Relaxed crystal structures

AlBO3 (R-3c), relaxed in HSEsol:
{"group": "R-3c", "cell": {"a": 4.438, "c": 13.636}, "sites": [["Al", "6b", 0, 0, 0], ["B", "6a", 0, 0, 0.25], ["O", "18e", 0.3089, 0, 0.25]]}

MgCO3 (R-3c), relaxed in HSE06:
{"group": "R-3c", "cell": {"a": 4.634, "c": 15.061}, "sites": [["Mg", "6b", 0, 0, 0], ["C", "6a", 0, 0, 0.25], ["O", "18e", 0.2758, 0, 0.25]]}

NdAlO3 (R-3c), relaxed in HSE06:
{"group": "R-3c", "cell": {"a": 5.327, "c": 12.883}, "sites": [["Nd", "6a", 0, 0, 0.25], ["Al", "6b", 0, 0, 0], ["O", "18e", 0.5501, 0, 0.25]]}

BeSiO3 (R-3c), relaxed in HSE06:
{"group": "R-3c", "cell": {"a": 4.472, "c": 12.529}, "sites": [["Si", "6b", 0, 0, 0], ["Be", "6a", 0, 0, 0.25], ["O", "18e", 0.35, 0, 0.25]]}

SiO2 (P42/mnm), relaxed in HSE06:
{"group": "P4_2/mnm", "cell": {"a": 4.181, "c": 2.662}, "sites": [["Si", "2a", 0, 0, 0], ["O", "4f", 0.3063, 0.3063, 0]]}

BeSiO3 (Ibam), relaxed in HSE06:
{"group": "Ibam", "cell": {"a": 4.644, "b": 10.543, "c": 8.669}, "sites": [["Be", "4a", 0, 0, 0.25], ["Be", "4b", 0.5, 0, 0.25], ["Si", "8j", 0.1961, 0.161, 0], ["O", "8j", 0.1376, 0.7955, 0], ["O", "16k", 0.2498, 0.423, 0.3465]]}
